Relaxed structures from a DFT study of the etch step (*C)3Si(OH) + HF(g) + H2O(g) → (*C)3SiF + H2O(g) + H2O(g) (HF replacing OH, with H2O as the proton's relay) on 4H-SiC(0001), with one OH on each top Si atom

They can include metastable forms, forms that only their symmetry keeps from distorting, and reference structures, such as a clean host or a free molecule. Many lattices were held, and may come from another functional. Learned potentials proposed many of the starting structures, and made any amorphous part.

A slab (48 C, 1 F, 23 H, 11 O and 48 Si atoms), relaxed in r2SCAN+rVV10 with the first 36 atoms held:
131
Lattice="10.6518 0 0 -5.3259 9.2248 0 0 0 27.5" pbc="T T F"
H 0 0 6
H 5.326 0 6
H 2.663 1.538 6
H 7.989 1.538 6
H 0 3.075 6
H 5.326 3.075 6
H -2.663 4.613 6
H 2.663 4.613 6
H 0 6.15 6
H 5.326 6.15 6
H -2.663 7.688 6
H 2.663 7.688 6
C 0 0 7.098
C 5.326 0 7.098
C 2.663 1.537 7.098
C 7.989 1.537 7.098
C 0 3.075 7.098
C 5.326 3.075 7.098
C -2.663 4.612 7.098
C 2.663 4.612 7.098
C 0 6.15 7.098
C 5.326 6.15 7.098
C -2.663 7.687 7.098
C 2.663 7.687 7.098
Si 3.551 0 7.729
Si 8.877 0 7.729
Si 0.888 1.537 7.729
Si 6.214 1.537 7.729
Si -1.775 3.075 7.729
Si 3.551 3.075 7.729
Si 0.888 4.612 7.729
Si 6.213 4.612 7.729
Si -1.775 6.15 7.729
Si 3.551 6.15 7.729
Si -4.438 7.687 7.729
Si 0.888 7.687 7.729
C 3.551 0.001 9.616
C 8.878 0.001 9.615
C 0.888 1.536 9.616
C 6.214 1.536 9.615
C -1.775 3.076 9.615
C 3.55 3.075 9.614
C 0.887 4.612 9.615
C 6.213 4.612 9.615
C -1.776 6.151 9.615
C 3.551 6.151 9.616
C -4.437 7.687 9.615
C 0.888 7.687 9.615
Si 2.663 1.539 10.245
Si 7.989 1.538 10.243
Si 0 3.074 10.244
Si 5.325 3.073 10.242
Si -2.663 4.614 10.243
Si 2.663 4.613 10.243
Si 0 6.149 10.243
Si 5.327 6.15 10.244
Si -2.663 7.689 10.246
Si 2.664 7.689 10.244
Si -5.325 9.224 10.246
Si 0 9.223 10.245
C 2.663 1.542 12.129
C 7.99 1.539 12.125
C 0.001 3.071 12.127
C 5.325 3.07 12.122
C -2.663 4.616 12.125
C 2.664 4.615 12.123
C 0 6.147 12.124
C 5.328 6.148 12.126
C -2.662 7.692 12.13
C 2.664 7.692 12.126
C 0 9.221 12.128
C 5.326 9.221 12.129
Si 1.775 0.007 12.766
Si 7.101 0.004 12.762
Si 4.438 1.531 12.763
Si 9.765 1.532 12.762
Si 1.776 3.082 12.763
Si 7.099 3.077 12.752
Si -0.885 4.609 12.757
Si 4.439 4.609 12.756
Si -3.549 6.156 12.762
Si 1.777 6.154 12.758
Si -0.887 7.682 12.766
Si 4.439 7.682 12.764
C 7.1 3.084 14.641
C -0.885 4.6 14.648
C 4.442 4.601 14.64
C 1.777 6.162 14.64
C 1.778 0.016 14.657
C 7.105 0.014 14.656
C 4.442 1.523 14.658
C 9.768 1.523 14.655
C 1.776 3.09 14.658
C -3.545 6.161 14.658
C -0.884 7.674 14.657
C 4.441 7.673 14.66
Si -2.66 4.62 15.222
Si 2.671 1.557 15.27
Si 7.998 1.554 15.259
Si 0.004 3.062 15.259
Si 5.33 3.065 15.25
Si 2.666 4.629 15.263
Si 0.003 6.139 15.272
Si 5.327 6.134 15.267
Si -2.653 7.705 15.277
Si 2.666 7.696 15.258
Si -5.317 9.207 15.268
Si 0.009 9.206 15.269
F 7.965 4.606 16.831
O 2.777 1.648 16.917
O 8.102 1.643 16.909
O 0.059 3.042 16.917
O 5.43 3.048 16.907
O 2.633 4.615 16.909
O 5.282 6.147 16.914
O -0.02 6.155 16.912
O 2.741 7.72 16.913
O -2.561 7.796 16.917
O -5.227 9.146 16.917
O 0.113 9.132 16.917
H 7.293 1.976 17.33
H 2.008 2.069 17.333
H -0.72 2.61 17.308
H 4.621 2.7 17.319
H 0.14 5.296 17.329
H 5.615 5.34 17.333
H 2.925 5.448 17.309
H -3.366 8.149 17.328
H 1.923 8.06 17.315
H -0.667 8.723 17.329
H 4.654 8.727 17.332

A slab (48 C, 1 F, 23 H, 11 O and 48 Si atoms), relaxed in r2SCAN+rVV10 with the first 36 atoms held:
131
Lattice="10.6518 0 0 -5.3259 9.2248 0 0 0 27.5" pbc="T T F"
H 0 0 6
H 5.326 0 6
H 2.663 1.538 6
H 7.989 1.538 6
H 0 3.075 6
H 5.326 3.075 6
H -2.663 4.613 6
H 2.663 4.613 6
H 0 6.15 6
H 5.326 6.15 6
H -2.663 7.688 6
H 2.663 7.688 6
C 0 0 7.098
C 5.326 0 7.098
C 2.663 1.537 7.098
C 7.989 1.537 7.098
C 0 3.075 7.098
C 5.326 3.075 7.098
C -2.663 4.612 7.098
C 2.663 4.612 7.098
C 0 6.15 7.098
C 5.326 6.15 7.098
C -2.663 7.687 7.098
C 2.663 7.687 7.098
Si 3.551 0 7.729
Si 8.877 0 7.729
Si 0.888 1.537 7.729
Si 6.214 1.537 7.729
Si -1.775 3.075 7.729
Si 3.551 3.075 7.729
Si 0.888 4.612 7.729
Si 6.213 4.612 7.729
Si -1.775 6.15 7.729
Si 3.551 6.15 7.729
Si -4.438 7.687 7.729
Si 0.888 7.687 7.729
C 3.55 0.002 9.616
C 8.878 -0.001 9.615
C 0.888 1.537 9.616
C 6.214 1.538 9.615
C -1.773 3.075 9.615
C 3.549 3.074 9.617
C 0.888 4.612 9.616
C 6.213 4.613 9.614
C 3.549 6.149 9.616
C -1.775 6.151 9.615
C -4.438 7.688 9.615
C 0.887 7.688 9.614
Si 0.001 -0.001 10.246
Si 5.326 0.001 10.244
Si 2.661 1.538 10.249
Si 7.99 1.537 10.242
Si 0.003 3.074 10.245
Si 5.325 3.075 10.242
Si -2.663 4.612 10.24
Si 2.662 4.611 10.248
Si 0.001 6.151 10.242
Si 5.325 6.15 10.243
Si -2.662 7.689 10.244
Si 2.662 7.687 10.244
C 5.326 0.002 12.126
C 2.659 1.538 12.136
C 7.99 1.538 12.123
C 0.005 3.073 12.129
C 5.323 3.075 12.123
C -2.663 4.612 12.119
C 2.663 4.612 12.133
C 0.001 6.15 12.123
C 5.325 6.151 12.123
C -2.661 7.69 12.126
C 2.661 7.688 12.126
C -5.325 9.223 12.129
Si -0.886 4.611 12.749
Si 7.102 0.002 12.759
Si -0.887 1.536 12.761
Si 4.436 1.539 12.762
Si 1.778 3.077 12.781
Si 7.098 3.074 12.751
Si 4.44 4.615 12.764
Si -3.55 6.152 12.75
Si 1.775 6.151 12.764
Si -0.885 7.687 12.76
Si 4.436 7.686 12.762
Si -3.551 9.222 12.771
C 4.439 1.543 14.649
C 7.099 3.077 14.64
C -0.886 4.607 14.631
C -3.543 6.152 14.634
C 7.106 0.01 14.652
C -0.884 1.533 14.651
C 1.781 3.078 14.692
C 4.442 4.618 14.653
C 1.773 6.155 14.656
C -0.878 7.691 14.652
C 4.436 7.681 14.653
C -3.551 9.218 14.671
Si -2.661 4.614 15.212
Si 5.335 0.011 15.258
Si 2.677 1.527 15.283
Si 7.998 1.552 15.256
Si -0.003 3.072 15.271
Si 5.33 3.083 15.263
Si 2.671 4.624 15.282
Si -0.007 6.145 15.254
Si 5.339 6.147 15.267
Si -2.651 7.68 15.27
Si 2.665 7.696 15.259
Si 5.326 9.215 15.268
F -2.634 4.623 16.82
O 5.446 0.014 16.905
O 2.823 1.46 16.924
O 8.102 1.639 16.907
O -0.009 3.112 16.922
O 5.446 3.052 16.905
O 2.698 4.62 16.93
O 5.34 6.101 16.909
O -0.106 6.162 16.908
O -2.653 7.631 16.921
O 2.725 7.719 16.917
O -5.25 9.211 16.915
H 4.662 0.379 17.346
H 7.286 1.948 17.333
H -0.798 2.69 17.301
H 0.023 5.285 17.308
H 2.955 5.47 17.321
H 6.061 6.599 17.323
H -1.901 7.128 17.279
H 1.915 8.06 17.328
H 2.013 1.223 17.398
H 4.693 3.428 17.382
H 4.577 8.946 17.351

A slab (48 C, 1 F, 23 H, 11 O and 48 Si atoms), relaxed in r2SCAN+rVV10 with the first 36 atoms held:
131
Lattice="10.6518 0 0 -5.3259 9.2248 0 0 0 27.5" pbc="T T F"
H 0 0 6
H 5.326 0 6
H 2.663 1.538 6
H 7.989 1.538 6
H 0 3.075 6
H 5.326 3.075 6
H -2.663 4.613 6
H 2.663 4.613 6
H 0 6.15 6
H 5.326 6.15 6
H -2.663 7.688 6
H 2.663 7.688 6
C 0 0 7.098
C 5.326 0 7.098
C 2.663 1.537 7.098
C 7.989 1.537 7.098
C 0 3.075 7.098
C 5.326 3.075 7.098
C -2.663 4.612 7.098
C 2.663 4.612 7.098
C 0 6.15 7.098
C 5.326 6.15 7.098
C -2.663 7.687 7.098
C 2.663 7.687 7.098
Si 3.551 0 7.729
Si 8.877 0 7.729
Si 0.888 1.537 7.729
Si 6.214 1.537 7.729
Si -1.775 3.075 7.729
Si 3.551 3.075 7.729
Si 0.888 4.612 7.729
Si 6.213 4.612 7.729
Si -1.775 6.15 7.729
Si 3.551 6.15 7.729
Si -4.438 7.687 7.729
Si 0.888 7.687 7.729
C 3.55 0.001 9.615
C 8.877 0.001 9.615
C 0.888 1.537 9.614
C 6.214 1.537 9.615
C -1.775 3.077 9.615
C 3.551 3.076 9.615
C 0.888 4.611 9.615
C 6.214 4.612 9.615
C -1.775 6.151 9.615
C 3.551 6.151 9.616
C -4.438 7.686 9.615
C 0.888 7.687 9.614
Si 0.001 -0.001 10.244
Si 2.663 1.539 10.244
Si 7.989 1.539 10.242
Si 0 3.074 10.243
Si 5.326 3.074 10.243
Si -2.663 4.615 10.243
Si 2.664 4.614 10.245
Si 0.001 6.149 10.242
Si 5.327 6.149 10.245
Si -2.663 7.689 10.244
Si 2.663 7.689 10.243
Si 0 9.224 10.243
C 2.663 1.541 12.126
C 7.989 1.542 12.124
C 0.001 3.071 12.124
C 5.326 3.072 12.125
C -2.662 4.617 12.127
C 2.665 4.616 12.126
C 0.002 6.147 12.123
C 5.326 6.146 12.128
C -2.664 7.691 12.128
C 2.663 7.692 12.124
C -5.324 9.222 12.125
C 0 9.221 12.123
Si 1.776 0.005 12.764
Si 7.101 0.006 12.759
Si 4.438 1.532 12.759
Si 9.765 1.531 12.76
Si 1.776 3.081 12.761
Si 7.1 3.08 12.756
Si -0.884 4.608 12.755
Si 4.439 4.607 12.765
Si -3.552 6.156 12.764
Si 1.777 6.156 12.76
Si -0.887 7.682 12.757
Si 4.438 7.684 12.76
C 7.107 0.018 14.65
C 4.443 1.522 14.648
C 9.77 1.522 14.65
C 7.104 3.089 14.648
C -0.88 4.6 14.647
C -0.881 7.674 14.646
C 4.443 7.674 14.645
C 1.782 0.012 14.658
C 1.78 3.09 14.651
C 4.444 4.596 14.656
C -3.546 6.161 14.664
C 1.782 6.166 14.651
Si -2.654 4.621 15.227
Si 2.676 1.555 15.262
Si 8.003 1.556 15.261
Si 0.012 3.055 15.261
Si 5.335 3.056 15.265
Si 2.674 4.629 15.263
Si 0.014 6.137 15.254
Si 5.329 6.134 15.278
Si -2.646 7.7 15.262
Si 2.677 7.708 15.26
Si 0.013 9.209 15.258
Si 5.336 9.204 15.265
F -2.574 4.634 16.836
O 2.788 1.626 16.91
O 8.099 1.654 16.909
O 0.108 2.981 16.91
O 5.444 2.972 16.909
O 2.768 4.693 16.911
O 0.139 6.082 16.903
O 5.391 6.119 16.915
O -2.496 7.728 16.909
O 2.773 7.789 16.908
O -5.226 9.136 16.912
O 0.116 9.139 16.907
H 1.983 1.972 17.33
H 7.289 2.008 17.314
H -0.676 2.574 17.315
H 4.643 2.613 17.324
H 1.968 5.055 17.327
H 4.629 5.695 17.336
H 1.969 8.155 17.313
H 4.64 8.73 17.314
H -0.696 8.806 17.323
H -0.682 5.894 17.376
H -3.324 7.919 17.376
